Relaxed point defects in Ba2La3Si7 (Cmcm)

Each is one defect in a periodic cell, named by the atoms that it adds and removes. Nearby atoms may have rearranged, and its site needn't be the most stable one. Unless it was free, the lattice is the bulk crystal's, which may come from another functional.

P in place of one Ba atom (Ba15La24PSi56), relaxed in r2SCAN:
96
Lattice="9.2221 0 0 4.611 0 8.2123 2.3055 -32.4424 0" pbc="T T T"
La 4.605 -30.68 1.025
La 9.228 -30.684 1.025
Si 6.818 -28.366 1.023
Si 11.431 -28.371 1.023
Si 6.951 -25.993 1.021
Si 11.564 -25.996 1.021
La 4.621 -23.942 1.022
La 9.233 -23.939 1.022
Si 4.612 -20.106 1.026
Si 9.227 -20.122 1.026
Ba 2.303 -17.623 1.026
Ba 6.926 -17.625 1.026
Si 2.212 -13.681 1.031
Si 7.01 -13.681 1.031
Ba 9.223 -11.192 1.031
P 4.6 -9.583 1.034
Si 9.239 -7.823 1.033
Si 4.633 -7.352 1.033
La 2.311 -5.195 1.031
La 6.936 -5.191 1.031
Si 4.508 -2.903 1.031
Si 9.121 -2.907 1.03
Si 4.785 -0.565 1.027
Si 9.39 -0.568 1.027
Ba 4.612 -14.778 2.992
La 2.446 -8.608 2.978
La 6.77 -8.606 2.979
Si 6.755 -31.883 3.084
Si 11.37 -31.882 3.084
Si 7.029 -29.536 3.074
Si 11.637 -29.535 3.078
La 4.608 -27.234 3.077
La 9.217 -27.233 3.076
Si 6.915 -24.661 3.074
Si 11.527 -24.672 3.077
Ba 6.918 -21.233 3.08
Ba 11.534 -21.236 3.082
Si 9.226 -18.759 3.079
Si 4.614 -18.741 3.076
Ba 9.223 -14.927 3.097
Si 7.041 -12.385 3.105
Si 11.406 -12.385 3.106
Si 9.184 -6.519 3.06
Si 4.713 -4.091 3.08
Si 9.323 -4.127 3.065
La 2.309 -1.786 3.084
La 6.926 -1.785 3.08
Si 4.575 -6.455 3.269
Ba 4.612 -11.248 4.97
Si 9.236 -7.885 5.03
La 9.221 -30.692 5.13
La 13.832 -30.692 5.132
Si 6.821 -28.374 5.126
Si 11.433 -28.374 5.132
Si 6.95 -25.994 5.121
Si 11.561 -25.995 5.133
La 4.62 -23.94 5.128
La 9.231 -23.939 5.128
Si 4.613 -20.112 5.131
Si 9.224 -20.111 5.134
Ba 6.92 -17.611 5.132
Ba 11.531 -17.611 5.133
Si 6.917 -13.755 5.136
Si 11.528 -13.755 5.138
La 6.923 -5.268 5.133
La 11.533 -5.268 5.143
Si 9.114 -2.963 5.122
Si 4.773 -0.603 5.133
Si 9.384 -0.604 5.133
Si 4.625 -7.888 5.25
Si 4.503 -2.963 5.151
Ba 9.223 -11.248 5.305
Si 9.186 -6.454 7.01
Si 6.759 -31.882 7.181
Si 11.366 -31.883 7.18
Si 7.026 -29.535 7.18
Si 11.64 -29.535 7.185
La 9.22 -27.233 7.179
La 13.827 -27.233 7.181
Si 6.916 -24.672 7.178
Si 11.526 -24.661 7.181
Ba 6.923 -21.236 7.183
Ba 11.53 -21.233 7.184
Si 13.837 -18.759 7.185
Si 9.225 -18.741 7.188
Ba 13.834 -14.927 7.176
Si 6.795 -12.385 7.169
Si 11.652 -12.385 7.17
Si 4.574 -6.52 7.218
Si 4.712 -4.127 7.208
Si 9.325 -4.09 7.194
La 6.92 -1.787 7.185
La 11.536 -1.785 7.189
Ba 9.223 -14.778 7.281
La 7.058 -8.609 7.301
La 11.38 -8.605 7.3

P in place of one La atom (Ba16La23PSi56), relaxed in r2SCAN:
96
Lattice="9.2221 0 0 4.611 0 8.2123 2.3055 -32.4424 0" pbc="T T T"
La 4.618 -30.678 1.028
La 9.298 -30.704 1.028
Si 11.651 -28.382 1.027
Si 7.135 -28.336 1.028
Si 6.799 -25.964 1.029
Si 11.595 -25.928 1.029
La 9.289 -23.875 1.028
P 2.988 -23.561 1.027
Si 9.133 -20.123 1.027
Si 4.586 -19.808 1.027
Ba 2.22 -17.558 1.027
Ba 6.914 -17.532 1.027
Si 2.301 -13.701 1.026
Si 6.919 -13.696 1.026
Ba 4.617 -11.219 1.026
Ba 9.229 -11.218 1.026
Si 4.638 -7.792 1.027
Si 9.254 -7.796 1.027
La 2.339 -5.235 1.027
La 6.945 -5.234 1.028
Si 4.771 -2.919 1.028
Si 9.371 -2.945 1.027
Si 4.466 -0.572 1.028
Si 9.114 -0.59 1.028
Si 6.807 -29.534 3.044
La 4.621 -27.184 3.041
Ba 6.757 -21.256 3
Ba 11.566 -21.217 3.019
Si 7.14 -31.875 3.084
Si 11.726 -31.892 3.097
Si 11.471 -29.532 3.091
La 9.331 -27.219 3.067
Si 7.026 -24.761 3.088
Si 11.565 -24.67 3.116
Si 9.159 -18.767 3.075
Si 4.573 -18.602 3.118
Ba 4.607 -14.835 3.082
Ba 9.217 -14.83 3.086
Si 6.922 -12.333 3.078
Si 11.527 -12.336 3.079
La 2.346 -8.524 3.081
La 6.952 -8.524 3.077
Si 4.68 -6.465 3.08
Si 9.291 -6.476 3.081
Si 4.544 -4.085 3.076
Si 9.159 -4.099 3.08
La 2.333 -1.783 3.082
La 6.96 -1.786 3.084
La 9.282 -30.696 5.134
La 13.892 -30.696 5.134
Si 7.107 -28.401 5.1
Si 6.913 -26.059 5.074
La 4.631 -23.962 5.112
Si 9.172 -20.096 5.113
Ba 6.87 -17.58 5.142
Ba 11.482 -17.58 5.125
Si 6.916 -13.695 5.132
Si 11.527 -13.695 5.133
Ba 4.616 -11.218 5.131
Ba 9.227 -11.217 5.135
Si 4.64 -7.797 5.132
Si 9.251 -7.797 5.135
La 6.947 -5.238 5.132
La 11.558 -5.238 5.135
Si 4.764 -2.939 5.136
Si 9.374 -2.939 5.132
Si 4.494 -0.595 5.123
Si 9.106 -0.595 5.144
Si 11.718 -28.401 5.169
Si 11.524 -26.059 5.194
La 9.242 -23.961 5.157
Si 4.56 -20.096 5.153
Si 9.184 -18.602 7.149
Si 7.116 -31.893 7.171
Si 11.751 -31.875 7.185
Si 6.859 -29.533 7.177
Si 11.419 -29.535 7.225
La 9.232 -27.184 7.228
La 13.942 -27.219 7.202
Si 11.637 -24.762 7.182
Si 6.955 -24.671 7.154
Ba 6.955 -21.217 7.248
Si 13.77 -18.768 7.192
Ba 9.218 -14.835 7.182
Ba 13.828 -14.83 7.179
Si 6.916 -12.336 7.186
Si 11.533 -12.333 7.186
La 6.957 -8.524 7.186
La 11.563 -8.524 7.189
Si 4.681 -6.476 7.186
Si 9.291 -6.466 7.187
Si 4.548 -4.1 7.187
Si 9.155 -4.085 7.191
La 6.944 -1.783 7.185
La 11.571 -1.786 7.184
Ba 11.368 -21.256 7.267

P in place of one Si atom (Ba16La24PSi55), relaxed in r2SCAN:
96
Lattice="9.2221 0 0 4.611 0 8.2123 2.3055 -32.4424 0" pbc="T T T"
La 4.611 -30.681 1.027
La 9.222 -30.68 1.027
Si 6.917 -28.347 1.027
Si 11.527 -28.347 1.027
Si 6.92 -25.973 1.027
Si 11.522 -25.973 1.027
La 4.611 -23.972 1.027
La 9.222 -23.917 1.027
Si 9.223 -20.096 1.027
P 4.611 -19.992 1.027
Ba 2.322 -17.592 1.027
Ba 6.901 -17.592 1.027
Si 2.303 -13.727 1.027
Si 6.917 -13.726 1.027
Ba 4.61 -11.238 1.027
Ba 9.221 -11.237 1.027
Si 4.611 -7.8 1.027
Si 9.222 -7.799 1.027
La 2.306 -5.214 1.027
La 6.917 -5.214 1.027
Si 4.612 -2.927 1.027
Si 9.223 -2.927 1.027
Si 4.611 -0.578 1.027
Si 9.222 -0.578 1.027
Ba 6.883 -21.201 3.04
Ba 11.563 -21.202 3.04
Si 6.917 -31.864 3.079
Si 11.527 -31.864 3.079
Si 6.917 -29.514 3.081
Si 11.526 -29.514 3.081
La 4.611 -27.231 3.081
La 9.222 -27.227 3.081
Si 6.916 -24.632 3.082
Si 11.528 -24.632 3.082
Si 4.611 -18.711 3.11
Si 9.223 -18.737 3.075
Ba 9.222 -14.852 3.088
Ba 4.611 -14.847 3.085
Si 6.916 -12.36 3.078
Si 11.527 -12.36 3.078
La 6.917 -8.526 3.08
La 11.528 -8.525 3.079
Si 4.612 -6.471 3.08
Si 9.223 -6.471 3.08
Si 4.611 -4.095 3.08
Si 9.222 -4.095 3.08
La 2.306 -1.76 3.08
La 6.917 -1.76 3.079
La 9.222 -30.681 5.133
La 13.833 -30.681 5.132
Si 6.917 -28.344 5.133
Si 11.528 -28.344 5.133
Si 6.916 -25.966 5.133
Si 11.527 -25.966 5.133
La 4.611 -23.91 5.135
La 9.222 -23.91 5.13
Si 9.223 -20.12 5.106
Ba 6.917 -17.607 5.133
Ba 11.528 -17.607 5.133
Si 6.916 -13.72 5.133
Si 11.527 -13.72 5.133
Ba 4.61 -11.236 5.132
Ba 9.221 -11.236 5.133
Si 4.611 -7.801 5.133
Si 9.222 -7.801 5.133
La 6.917 -5.214 5.133
La 11.528 -5.214 5.133
Si 4.612 -2.927 5.133
Si 9.223 -2.927 5.133
Si 4.611 -0.577 5.133
Si 9.222 -0.577 5.133
Si 4.612 -20.12 5.159
Si 6.916 -31.864 7.186
Si 11.528 -31.864 7.186
Si 6.915 -29.514 7.184
Si 11.528 -29.514 7.184
La 9.222 -27.231 7.184
La 13.833 -27.227 7.184
Si 6.917 -24.632 7.184
Si 11.527 -24.632 7.184
Ba 6.952 -21.202 7.226
Ba 11.494 -21.201 7.226
Si 9.222 -18.711 7.156
Si 13.834 -18.737 7.19
Ba 13.833 -14.852 7.178
Ba 9.222 -14.847 7.18
Si 6.916 -12.36 7.188
Si 11.527 -12.36 7.188
La 6.917 -8.525 7.186
La 11.528 -8.526 7.186
Si 4.612 -6.471 7.185
Si 9.223 -6.471 7.186
Si 4.611 -4.095 7.186
Si 9.222 -4.095 7.186
La 6.917 -1.76 7.186
La 11.528 -1.76 7.186
